Relaxed structures from a DFT study of an O vacancy in amorphous In-Ga-Zn oxide (In:Ga:Zn = 3:1:2)

They can include metastable forms and reference structures, such as a clean host or a free molecule. Learned potentials proposed many of the starting structures, and made any amorphous part.

A periodic cell (Ga12In36O95Zn24, charge +2), relaxed in HSE06:
167
Lattice="12.8635 0 0 0 12.8635 0 0 0 12.8635" pbc="T T T"
O 6.468 1.452 0.186
Ga 12.001 9.972 0.153
In 3.576 12.314 0.156
In 12.759 4.55 0.273
O 10.896 3.289 0.439
O 11.915 8.036 0.373
O 10.127 9.91 0.401
O 1.134 6.415 0.506
In 9.773 7.908 0.483
Zn 4.337 8.905 0.453
O 1.386 3.25 0.608
O 6.267 9.009 0.739
O 4.597 3.835 0.814
O 3.003 10.321 0.783
O 3.393 1.35 0.893
Zn 8.288 1.34 1.217
O 7.969 3.401 1.328
In 9.608 4.764 1.27
O 4.265 7.09 1.291
In 6.39 6.846 1.435
In 6.853 10.966 1.438
O 8.575 12.165 1.39
O 0.116 0.601 1.535
O 5.145 12.091 1.539
Zn 11.568 1.997 1.708
O 0.112 10.445 1.659
O 8.457 6.869 1.752
In 5.298 1.285 1.921
Zn 1.752 1.872 1.879
O 11.688 5.33 1.95
In 12.736 7.203 2.143
Ga 1.825 10.099 2.186
Ga 4.436 4.293 2.546
O 9.998 1.157 2.56
O 10.691 7.889 2.849
O 1.798 8.424 2.949
O 6.039 5.311 3.008
O 7.141 1.368 3.14
In 12.652 12.079 3.14
Ga 9.268 12.238 3.076
O 3.021 5.186 3.192
In 3.485 7.204 3.249
O 4.932 2.741 3.409
O 12.16 2.776 3.427
In 7.348 3.507 3.351
O 9.264 4.811 3.356
O 10.798 11.289 3.383
O 7.434 11.245 3.532
O 1.777 11.456 3.47
Ga 9.36 6.763 3.551
O 2.124 1.955 3.733
In 11.627 4.77 4.048
Zn 10.891 9.429 3.994
O 0.25 6.479 4.062
O 5.194 7.884 4.126
O 7.93 7.599 4.4
Zn 7.4 9.579 4.445
In 10.6 1.617 4.521
Zn 1.756 5.272 4.624
Zn 7.119 0.177 4.695
Zn 3.757 1.844 4.711
Ga 0.678 2.206 4.759
O 9.141 0.137 4.886
O 12.447 0.558 4.913
In 6.435 6.205 4.991
Ga 2.608 11.491 5.101
O 3.998 12.7 5.09
O 10.389 6.171 5.197
In 1.104 8.168 5.221
O 12.467 9.548 5.171
O 9.325 9.721 5.213
O 0.485 4.074 5.351
O 7.16 4.083 5.355
O 2.749 6.832 5.427
O 10.67 3.329 5.634
O 2.845 9.695 5.625
Zn 9.592 11.463 5.936
In 4.575 8.58 6.038
O 6.497 9.402 6.223
In 9.24 4.649 6.424
O 4.338 2.406 6.529
In 8.679 8.24 6.502
O 6.621 0.622 6.556
O 1.278 1.9 6.595
O 8 6.283 6.715
O 5.293 6.646 6.712
Zn 11.41 6.802 6.725
O 1.737 11.827 6.714
In 4.555 0.185 7.044
In 6.355 2.943 7.005
Zn 11.863 9.806 6.985
In 12.403 3.602 7.149
O 0.375 7.26 7.053
In 0.067 0.128 7.17
Zn 3.394 6.234 7.222
O 11.156 11.659 7.228
O 10.507 8.412 7.543
O 8.383 11.378 7.564
O 8.509 3.143 7.696
O 11.077 5.117 7.742
O 11.788 1.747 7.919
In 2.453 10.271 7.934
O 4.59 11.094 7.901
In 2.675 2.764 7.961
O 3.446 8.346 7.975
In 6.677 10.187 8.168
Ga 7.479 0.244 8.299
Zn 9.986 2.155 8.406
O 3.216 4.766 8.42
In 6.741 6.458 8.358
O 6.213 4.421 8.539
O 7.807 8.459 8.495
O 0.405 9.738 8.479
Ga 9.903 11.701 8.641
O 3.535 0.919 8.716
O 0.818 3.669 8.803
Ga 0.318 7.9 8.761
O 6.515 1.733 8.943
O 9.203 0.497 9.022
O 0.336 12.667 9.342
O 6.576 11.92 9.43
Zn 7.555 3.359 9.502
O 9.037 6.174 9.541
In 9.699 8.37 9.602
In 12.861 2.033 9.92
O 10.813 3.216 9.939
Zn 4.623 4.775 9.935
Zn 1.648 5.121 9.907
In 10.971 5.328 9.871
O 5.431 6.598 9.948
O 1.57 7.162 9.886
O 11.672 7.465 9.878
O 10.364 10.489 9.915
Ga 4.773 11.289 9.886
In 3.971 8.029 9.969
O 2.899 10.862 9.973
Zn 2.174 0.056 10.128
Zn 4.892 1.486 10.051
Zn 12.431 10.911 10.101
O 5.522 9.57 10.177
O 2.053 2.011 10.632
O 4.941 3.117 11.036
O 12.666 5.228 11.152
O 4.745 12.622 11.233
O 8.173 3.694 11.258
O 3.005 5.053 11.338
In 8.144 6.001 11.374
O 8.524 8.185 11.46
O 0.269 9.553 11.481
In 10.027 2.378 11.629
In 0.243 7.343 11.614
Zn 6.953 9.339 11.556
Zn 6.796 0.042 11.718
O 12.062 1.473 11.711
Zn 2.106 10.089 11.672
O 3.202 8.328 11.83
O 8.894 0.752 12.041
O 1.693 12.242 12.05
In 3.075 3.082 12.222
O 7.437 11.123 12.151
O 11.679 11.676 12.175
O 9.948 5.939 12.436
In 9.525 11.649 12.352
Ga 0.066 0.112 12.567
In 6.418 3.544 12.586
O 6.583 5.681 12.602
Zn 3.019 6.367 12.751

A periodic cell (Ga12In36O95Zn24, charge +2), relaxed in r2SCAN:
167
Lattice="12.8635 0 0 0 12.8635 0 0 0 12.8635" pbc="T T T"
In 9.812 7.871 0.123
Ga 11.981 10.022 0.188
In 3.67 12.344 0.155
O 6.479 1.448 0.297
O 10.1 9.897 0.284
In 12.754 4.579 0.418
O 11.927 8.062 0.368
Zn 4.244 8.91 0.359
O 6.154 8.872 0.364
O 1.364 3.157 0.628
O 10.897 3.361 0.563
O 1.126 6.404 0.682
O 2.921 10.385 0.711
O 4.66 4.044 0.887
O 3.509 1.354 1.036
Zn 8.338 1.334 1.208
In 6.929 10.7 1.224
O 8.008 3.471 1.322
In 6.319 6.832 1.293
O 4.204 7.121 1.27
O 8.492 12.101 1.382
In 9.607 4.853 1.456
O 0.118 0.631 1.605
O 8.484 6.86 1.56
O 5.239 11.916 1.565
O 0.028 10.504 1.741
Zn 11.574 2.018 1.759
Zn 1.79 1.784 1.942
In 5.434 1.069 2.112
O 11.563 5.468 2.065
In 12.642 7.345 2.208
Ga 1.785 10.193 2.178
O 9.967 1.116 2.582
Ga 4.471 4.293 2.659
O 7.73 9.479 2.717
O 6.085 5.32 2.947
O 10.664 8.198 2.857
O 1.773 8.514 2.932
Ga 8.841 8.03 3.004
Ga 9.233 12.252 3.013
O 3.006 5.164 3.235
In 3.422 7.212 3.209
O 7.22 1.361 3.303
In 7.331 3.464 3.341
In 12.633 12.154 3.273
O 4.952 2.697 3.435
O 12.132 2.941 3.447
O 1.816 11.574 3.44
O 10.745 11.481 3.691
O 2.099 2.07 3.778
O 9.393 4.042 3.759
O 0.215 6.605 4.107
O 5.16 7.828 4.082
Zn 10.957 9.574 4.146
In 11.581 4.954 4.193
O 8.02 11.826 4.349
In 10.472 1.978 4.461
O 8.068 7.296 4.456
Zn 7.423 9.958 4.577
Zn 3.727 1.853 4.72
Zn 1.742 5.342 4.67
Ga 0.623 2.35 4.77
O 12.44 0.703 4.904
In 6.367 6.227 4.946
Ga 2.616 11.561 5.097
O 4.009 12.767 5.117
Zn 7.419 0.606 5.151
In 1.122 8.307 5.19
O 12.578 9.804 5.173
O 6.931 4.079 5.313
O 9.354 9.631 5.323
O 0.472 4.197 5.427
O 2.743 6.917 5.388
O 10.449 6.131 5.578
O 2.8 9.77 5.614
O 9.319 0.866 5.77
Zn 9.54 11.614 5.787
O 10.805 3.404 6.006
In 4.503 8.558 5.972
O 6.229 9.683 6.042
In 9.034 4.52 6.061
In 9.03 7.829 6.305
O 1.194 2.017 6.63
O 4.244 2.379 6.589
O 7.9 6.104 6.743
O 5.212 6.621 6.712
O 1.781 11.953 6.738
Zn 11.689 6.602 6.918
In 12.859 0.13 7.038
O 6.519 0.822 6.952
In 6.24 3.042 6.994
Zn 11.863 9.783 6.989
In 4.426 0.194 7.142
O 0.528 7.484 7.053
O 11.168 11.626 7.157
In 12.506 3.55 7.337
Zn 3.243 6.333 7.259
Zn 9.769 1.767 7.517
O 8.396 11.443 7.491
O 8.351 3.103 7.618
O 10.674 8.306 7.577
O 11.668 1.658 7.88
O 3.395 8.334 7.937
In 2.393 10.248 7.901
O 4.406 11.146 7.943
In 2.651 2.804 7.957
In 6.783 10.117 7.958
O 12.109 5.312 8.278
In 6.649 6.408 8.327
O 7.836 8.36 8.285
O 3.043 4.834 8.442
Ga 7.49 0.183 8.531
O 0.374 9.785 8.553
Ga 9.925 11.687 8.557
O 6.106 4.249 8.696
Ga 0.275 7.915 8.82
O 3.395 1.007 8.946
O 9.292 0.497 9.023
O 0.995 3.184 9.23
O 6.558 11.655 9.328
O 0.261 12.648 9.356
Zn 7.669 3.193 9.476
O 9.138 6.133 9.467
In 9.696 8.339 9.491
O 6.783 1.396 9.822
In 12.385 1.801 9.844
O 5.336 6.528 9.919
O 1.586 7.144 9.879
O 10.333 10.518 9.912
Ga 4.774 11.17 9.873
O 10.778 3.276 9.982
Zn 4.524 4.727 9.982
Zn 1.501 5.032 9.963
In 3.822 7.931 9.965
O 2.84 10.809 10.016
Zn 2.101 12.696 10.007
In 11.043 5.364 10.085
O 11.696 7.576 10.051
Zn 12.371 10.866 10.112
Zn 4.871 1.404 10.207
O 5.381 9.43 10.158
O 4.764 3.053 11.152
In 8.123 5.918 11.25
O 4.774 12.51 11.23
O 8.135 3.69 11.259
O 12.776 5.274 11.305
O 8.48 8.153 11.299
O 2.944 5.039 11.392
Zn 6.907 9.332 11.361
O 0.281 9.63 11.549
Zn 6.93 0.222 11.599
In 9.985 2.531 11.697
In 0.38 7.392 11.689
Zn 2.117 10.08 11.681
O 12.087 1.585 11.832
O 3.018 8.246 11.858
O 7.457 11.157 11.982
O 1.778 12.627 11.99
O 8.967 0.82 12.148
In 9.527 11.661 12.235
O 11.705 11.741 12.207
O 9.962 5.841 12.34
In 3.187 3.242 12.545
O 6.547 5.654 12.485
Ga 0.082 0.187 12.619
In 6.434 3.519 12.619
Zn 2.973 6.343 12.812

A periodic cell (Ga12In36O95Zn24, charge +2), relaxed in HSE06:
167
Lattice="12.8635 0 0 0 12.8635 0 0 0 12.8635" pbc="T T T"
In 9.781 7.897 0.126
Ga 11.974 10.027 0.195
In 3.664 12.347 0.15
O 6.499 1.479 0.305
O 10.093 9.905 0.299
In 12.761 4.578 0.405
O 11.894 8.068 0.366
Zn 4.257 8.923 0.379
O 6.168 8.886 0.371
O 10.909 3.368 0.549
O 1.387 3.192 0.627
O 1.087 6.425 0.654
O 2.926 10.392 0.724
O 4.699 4.029 0.896
O 3.511 1.358 1.016
Zn 8.338 1.361 1.25
In 6.914 10.712 1.244
O 8.021 3.519 1.345
In 6.312 6.821 1.265
O 4.211 7.126 1.274
In 9.612 4.877 1.399
O 8.478 12.104 1.419
O 0.114 0.645 1.601
O 8.461 6.884 1.556
O 5.244 11.948 1.551
O 0.036 10.505 1.737
Zn 11.56 2.026 1.771
Zn 1.795 1.801 1.929
In 5.43 1.099 2.089
O 11.543 5.454 2.062
In 12.607 7.336 2.194
Ga 1.784 10.186 2.186
O 9.966 1.117 2.6
Ga 4.483 4.295 2.662
O 7.7 9.491 2.735
O 6.084 5.33 2.948
O 10.637 8.193 2.852
O 1.79 8.508 2.932
Ga 8.813 8.045 3.007
Ga 9.247 12.255 3.035
O 3.019 5.175 3.219
In 3.429 7.214 3.212
O 7.207 1.394 3.295
In 12.639 12.172 3.259
O 4.925 2.688 3.427
In 7.336 3.487 3.354
O 12.104 2.948 3.458
O 1.797 11.556 3.457
O 10.767 11.476 3.668
O 2.082 2.082 3.772
O 9.375 3.989 3.843
O 0.207 6.6 4.073
O 5.142 7.828 4.106
Zn 10.954 9.571 4.139
In 11.578 4.955 4.184
O 8.029 11.835 4.358
In 10.452 2.001 4.471
O 8.063 7.288 4.458
Zn 1.73 5.334 4.635
Zn 7.413 9.973 4.601
Zn 3.707 1.847 4.723
Ga 0.608 2.35 4.764
O 12.444 0.705 4.895
In 6.361 6.235 4.942
Zn 7.432 0.62 5.146
Ga 2.596 11.547 5.114
O 3.971 12.767 5.148
In 1.125 8.281 5.189
O 12.567 9.74 5.178
O 6.893 4.096 5.314
O 9.342 9.615 5.316
O 0.452 4.195 5.41
O 2.732 6.895 5.383
O 10.457 6.097 5.57
O 2.798 9.757 5.625
O 9.328 0.859 5.762
Zn 9.54 11.604 5.794
In 4.5 8.566 5.982
O 10.789 3.366 6.063
In 9.032 4.504 6.063
O 6.209 9.698 6.071
In 9.042 7.808 6.289
O 1.192 2.028 6.627
O 4.244 2.38 6.597
O 7.917 6.094 6.747
O 5.218 6.635 6.702
O 1.724 11.915 6.73
Zn 11.693 6.585 6.916
In 12.847 0.127 7.025
O 6.517 0.834 6.954
In 6.231 3.053 6.989
Zn 11.869 9.766 6.995
In 4.44 0.207 7.147
O 0.539 7.458 7.051
O 11.174 11.616 7.146
In 12.512 3.527 7.327
Zn 3.247 6.331 7.257
Zn 9.783 1.774 7.508
O 8.401 11.431 7.492
O 8.333 3.092 7.607
O 10.671 8.276 7.554
O 11.688 1.639 7.894
O 3.395 8.338 7.948
In 2.391 10.251 7.905
In 2.649 2.796 7.958
In 6.819 10.1 7.968
O 4.359 11.18 7.952
O 12.124 5.282 8.259
In 6.642 6.404 8.301
O 7.847 8.341 8.278
O 3.049 4.817 8.434
Ga 7.49 0.183 8.524
O 0.394 9.757 8.542
Ga 9.931 11.679 8.546
O 6.115 4.252 8.686
Ga 0.307 7.895 8.811
O 3.402 1.018 8.947
O 9.288 0.485 9.002
O 1.004 3.174 9.232
O 6.543 11.655 9.29
O 0.268 12.638 9.366
Zn 7.661 3.184 9.476
O 9.173 6.126 9.48
In 9.712 8.324 9.47
O 6.789 1.381 9.836
In 12.408 1.791 9.841
O 10.373 10.468 9.838
O 5.337 6.534 9.884
O 1.582 7.143 9.913
Ga 4.771 11.174 9.861
O 10.791 3.259 9.982
Zn 4.525 4.734 9.975
Zn 1.512 5.027 9.977
In 11.059 5.337 10.04
O 11.706 7.558 10.016
In 3.861 7.957 9.958
O 2.841 10.792 10.027
Zn 2.108 12.681 10.015
O 5.412 9.444 10.141
Zn 12.377 10.836 10.084
Zn 4.872 1.406 10.223
O 4.774 3.064 11.159
In 8.151 5.92 11.242
O 4.765 12.503 11.229
O 8.154 3.693 11.258
O 12.748 5.267 11.302
O 8.495 8.156 11.281
O 2.947 5.042 11.408
Zn 6.928 9.356 11.372
Zn 6.947 0.24 11.613
O 0.268 9.627 11.559
In 10.008 2.528 11.692
In 0.308 7.385 11.671
Zn 2.114 10.051 11.687
O 12.098 1.577 11.817
O 3.075 8.262 11.843
O 7.477 11.182 12.007
O 1.774 12.622 12.002
O 8.991 0.847 12.199
O 11.681 11.75 12.248
In 9.522 11.7 12.349
O 9.951 5.872 12.36
O 6.571 5.66 12.463
Ga 0.078 0.182 12.619
In 3.214 3.27 12.559
In 6.458 3.533 12.614
Zn 2.942 6.395 12.792

A periodic cell (Ga12In36O95Zn24), relaxed in r2SCAN:
167
Lattice="12.8635 0 0 0 12.8635 0 0 0 12.8635" pbc="T T T"
Ga 12.048 9.976 0.089
In 12.766 4.504 0.246
Zn 3.156 5.813 0.2
O 12.03 8.024 0.349
Zn 4.228 8.811 0.323
In 3.539 12.27 0.298
O 6.492 1.508 0.358
O 10.904 3.272 0.445
O 10.195 9.91 0.365
In 9.853 7.902 0.462
O 6.182 8.918 0.459
O 1.406 3.181 0.567
O 1.248 6.306 0.56
O 4.418 4.079 0.751
O 3.093 10.315 0.938
O 3.467 1.33 0.998
In 9.637 4.797 1.218
Zn 8.351 1.497 1.296
O 7.949 3.512 1.321
O 4.226 7.085 1.297
O 8.265 11.788 1.334
In 6.377 6.871 1.395
O 5.393 12.054 1.365
O 0.125 0.608 1.502
O 0.137 10.476 1.606
Zn 11.53 1.946 1.677
O 8.483 6.814 1.671
Zn 1.772 1.881 1.905
O 11.7 5.33 1.92
In 6.648 10.447 2.004
In 5.392 1.173 2.115
In 12.789 7.174 2.14
Ga 1.814 10.061 2.213
O 9.951 1.021 2.603
Ga 4.412 4.265 2.562
O 10.693 7.9 2.78
Ga 9.256 12.109 2.825
O 1.717 8.364 2.915
O 5.992 5.335 2.99
O 2.949 5.148 3.138
In 12.671 12.083 3.111
O 7.271 1.534 3.234
O 9.315 4.817 3.339
In 3.441 7.179 3.283
O 4.899 2.723 3.424
O 12.12 2.736 3.397
In 7.39 3.666 3.371
O 10.807 11.306 3.357
O 1.8 11.485 3.428
Ga 9.368 6.781 3.534
O 2.134 1.988 3.747
In 11.603 4.763 4.041
Zn 10.884 9.428 3.966
O 0.226 6.412 4.076
O 5.128 7.865 4.172
O 8.089 11.814 4.24
O 7.936 7.579 4.349
Zn 7.492 9.748 4.319
In 10.639 1.624 4.537
Zn 1.746 5.188 4.636
Zn 3.731 1.853 4.805
Ga 0.708 2.163 4.819
O 12.489 0.528 4.892
Zn 7.499 0.647 4.957
In 6.398 6.285 5.033
O 12.446 9.523 5.144
Ga 2.601 11.453 5.085
O 3.961 12.714 5.092
O 10.374 6.235 5.184
In 1.076 8.111 5.235
O 9.392 9.738 5.214
O 0.48 4.003 5.369
O 7.114 4.171 5.388
O 2.703 6.723 5.417
O 2.735 9.595 5.427
O 10.676 3.44 5.614
O 9.356 0.766 5.88
Zn 9.389 11.595 5.851
In 4.595 8.745 6.049
O 6.671 9.358 6.103
In 9.221 4.72 6.459
In 8.623 8.289 6.464
O 1.34 1.793 6.611
O 4.316 2.473 6.557
O 6.606 0.789 6.658
O 7.968 6.331 6.745
Zn 11.358 6.856 6.723
O 1.668 11.748 6.664
O 5.282 6.762 6.781
Zn 11.781 9.822 6.93
In 0.028 0.093 7.14
In 6.316 2.991 7.073
O 0.338 7.229 7.068
In 4.63 12.847 7.074
In 12.298 3.679 7.166
Zn 3.394 6.246 7.218
O 11.093 11.644 7.218
O 4.489 10.667 7.254
Zn 9.81 1.731 7.64
O 10.461 8.44 7.555
O 8.503 3.157 7.671
O 8.263 11.408 7.653
O 11.723 1.751 7.827
O 11.016 5.21 7.781
O 3.318 8.261 7.936
In 2.404 10.198 7.855
In 2.685 2.719 8
In 6.541 10.149 8.075
Ga 7.448 0.265 8.383
O 3.233 4.764 8.435
In 6.739 6.503 8.423
O 7.757 8.498 8.53
O 0.355 9.733 8.461
O 6.253 4.439 8.641
Ga 9.855 11.671 8.635
O 3.625 0.854 8.709
O 0.794 3.685 8.741
Ga 0.267 7.894 8.772
O 5.948 12.054 8.877
O 9.21 0.488 9.093
O 6.639 1.768 9.118
O 0.301 12.674 9.315
Zn 7.742 3.378 9.495
O 8.973 6.178 9.526
In 9.68 8.376 9.601
In 12.758 2.057 9.829
O 1.595 7.144 9.836
O 2.941 11.007 9.803
Zn 4.633 4.74 9.946
Zn 1.646 5.091 9.876
O 11.668 7.472 9.918
In 3.849 7.96 9.943
O 10.355 10.479 9.919
Zn 2.17 0.091 10.008
O 10.888 3.286 9.962
In 10.967 5.374 9.962
O 5.374 6.605 10.001
Zn 5.009 1.381 10.079
O 5.501 9.577 10.099
Zn 12.372 10.922 10.053
Ga 4.772 11.27 10.107
O 2.04 2.026 10.474
O 4.922 3.028 11.073
O 12.767 5.26 11.157
O 8.191 3.697 11.305
O 3.004 4.994 11.307
In 8.123 6.014 11.384
O 0.272 9.566 11.405
O 4.769 12.577 11.406
O 8.55 8.191 11.48
Zn 6.995 9.395 11.524
Zn 2.055 10.266 11.518
O 7.559 11.266 11.497
In 10.052 2.366 11.562
O 12.147 1.524 11.705
In 0.479 7.346 11.664
O 3.044 8.588 11.705
O 1.731 12.249 12.019
In 3.045 2.97 12.136
O 11.695 11.683 12.1
O 10.018 5.934 12.333
In 9.472 11.606 12.28
Zn 6.605 12.612 12.441
Ga 0.069 0.113 12.526
O 9.198 0.812 12.505
In 6.38 3.546 12.591
O 6.527 5.671 12.571

A periodic cell (Ga12In36O95Zn24), relaxed in HSE06:
167
Lattice="12.8635 0 0 0 12.8635 0 0 0 12.8635" pbc="T T T"
Ga 12.04 9.975 0.096
Zn 3.13 5.809 0.206
O 6.505 1.528 0.335
In 12.773 4.502 0.255
In 3.54 12.253 0.293
O 12.01 8.029 0.369
Zn 4.236 8.836 0.351
O 10.189 9.909 0.373
O 10.92 3.279 0.455
O 1.22 6.322 0.538
In 9.832 7.914 0.496
O 6.198 8.924 0.464
O 1.43 3.215 0.583
O 4.44 4.074 0.744
O 3.464 1.312 0.974
O 3.141 10.333 1.029
In 9.653 4.794 1.239
Zn 8.351 1.505 1.308
O 7.957 3.528 1.319
O 4.229 7.085 1.288
O 5.41 12.08 1.34
In 6.375 6.867 1.363
O 8.277 11.801 1.368
O 0.121 0.605 1.498
O 0.149 10.487 1.594
Zn 11.525 1.942 1.692
O 8.457 6.843 1.695
Zn 1.78 1.879 1.893
O 11.717 5.314 1.935
In 6.641 10.464 2.011
In 5.396 1.199 2.069
In 12.78 7.164 2.14
Ga 1.808 10.059 2.231
Ga 4.424 4.273 2.549
O 9.96 1.019 2.634
O 10.685 7.888 2.794
O 1.717 8.356 2.915
Ga 9.266 12.111 2.856
O 5.994 5.339 2.98
O 2.967 5.163 3.124
In 12.664 12.09 3.1
O 7.261 1.566 3.226
O 9.313 4.823 3.336
In 3.444 7.185 3.275
O 4.877 2.711 3.385
O 12.116 2.739 3.409
In 7.394 3.686 3.36
O 10.819 11.297 3.357
Ga 9.358 6.776 3.543
O 1.762 11.467 3.46
O 2.127 1.981 3.741
Zn 10.877 9.42 3.99
In 11.607 4.762 4.051
O 0.222 6.412 4.069
O 5.109 7.857 4.187
Zn 7.473 9.746 4.333
O 8.098 11.83 4.26
O 7.936 7.554 4.385
In 10.646 1.625 4.551
Zn 1.744 5.192 4.609
Zn 3.736 1.846 4.788
Ga 0.698 2.163 4.8
O 12.482 0.53 4.883
Zn 7.506 0.667 4.948
In 6.392 6.284 5.031
Ga 2.578 11.452 5.103
O 3.933 12.712 5.123
O 10.38 6.213 5.188
In 1.076 8.095 5.242
O 12.433 9.47 5.171
O 9.37 9.725 5.223
O 0.484 4.003 5.363
O 7.1 4.183 5.371
O 2.696 6.719 5.41
O 2.725 9.595 5.452
O 10.68 3.436 5.612
O 9.357 0.775 5.879
Zn 9.376 11.59 5.86
In 4.589 8.747 6.05
O 6.657 9.344 6.122
O 4.317 2.543 6.517
In 9.235 4.718 6.461
In 8.613 8.273 6.47
O 6.586 0.806 6.647
O 1.313 1.807 6.601
Zn 11.37 6.843 6.728
O 1.639 11.743 6.672
O 7.978 6.314 6.769
O 5.281 6.766 6.77
Zn 11.774 9.81 6.951
In 0.016 0.096 7.143
In 6.312 3.008 7.061
O 0.351 7.218 7.08
In 4.636 12.83 7.078
In 12.327 3.646 7.159
Zn 3.392 6.253 7.213
O 11.087 11.639 7.217
O 4.487 10.663 7.253
Zn 9.808 1.734 7.639
O 10.451 8.412 7.55
O 8.499 3.165 7.655
O 8.244 11.401 7.652
O 11.724 1.747 7.831
O 11.05 5.175 7.763
In 2.403 10.198 7.84
In 2.693 2.739 7.932
O 3.311 8.268 7.949
In 6.547 10.139 8.079
Ga 7.434 0.272 8.361
O 3.22 4.761 8.424
In 6.713 6.504 8.405
O 7.758 8.477 8.528
O 0.373 9.718 8.463
O 6.254 4.445 8.63
Ga 9.838 11.663 8.625
O 3.622 0.899 8.667
O 0.81 3.653 8.747
Ga 0.297 7.886 8.777
O 5.938 12.061 8.856
O 9.189 0.478 9.066
O 6.632 1.773 9.099
O 0.296 12.677 9.311
Zn 7.732 3.377 9.487
O 9.033 6.167 9.553
In 9.686 8.352 9.593
In 12.773 2.043 9.841
O 2.941 11.035 9.764
Zn 4.622 4.742 9.941
Zn 1.653 5.085 9.883
In 10.995 5.343 9.912
O 1.595 7.148 9.881
O 11.684 7.45 9.901
In 3.861 7.984 9.94
O 10.365 10.448 9.865
Zn 2.172 0.095 9.995
O 10.906 3.267 9.976
O 5.346 6.609 9.965
Zn 12.351 10.908 10.043
Zn 4.996 1.401 10.057
O 5.532 9.597 10.068
Ga 4.768 11.269 10.086
O 2.035 1.989 10.534
O 4.928 3.035 11.074
O 12.739 5.245 11.165
O 8.208 3.697 11.295
O 2.998 4.975 11.316
In 8.178 6.005 11.397
O 0.251 9.55 11.41
O 4.757 12.563 11.392
O 8.568 8.183 11.473
Zn 7.02 9.404 11.532
Zn 2.026 10.271 11.466
O 7.586 11.276 11.525
In 10.075 2.378 11.582
O 12.153 1.509 11.705
In 0.387 7.327 11.653
O 3.128 8.7 11.675
O 1.726 12.211 12.037
In 3.054 2.965 12.14
O 11.679 11.676 12.107
O 10.016 5.955 12.406
In 9.464 11.629 12.35
Zn 6.583 12.617 12.428
Ga 0.066 0.095 12.524
O 9.233 0.832 12.533
O 6.558 5.675 12.545
In 6.396 3.558 12.575
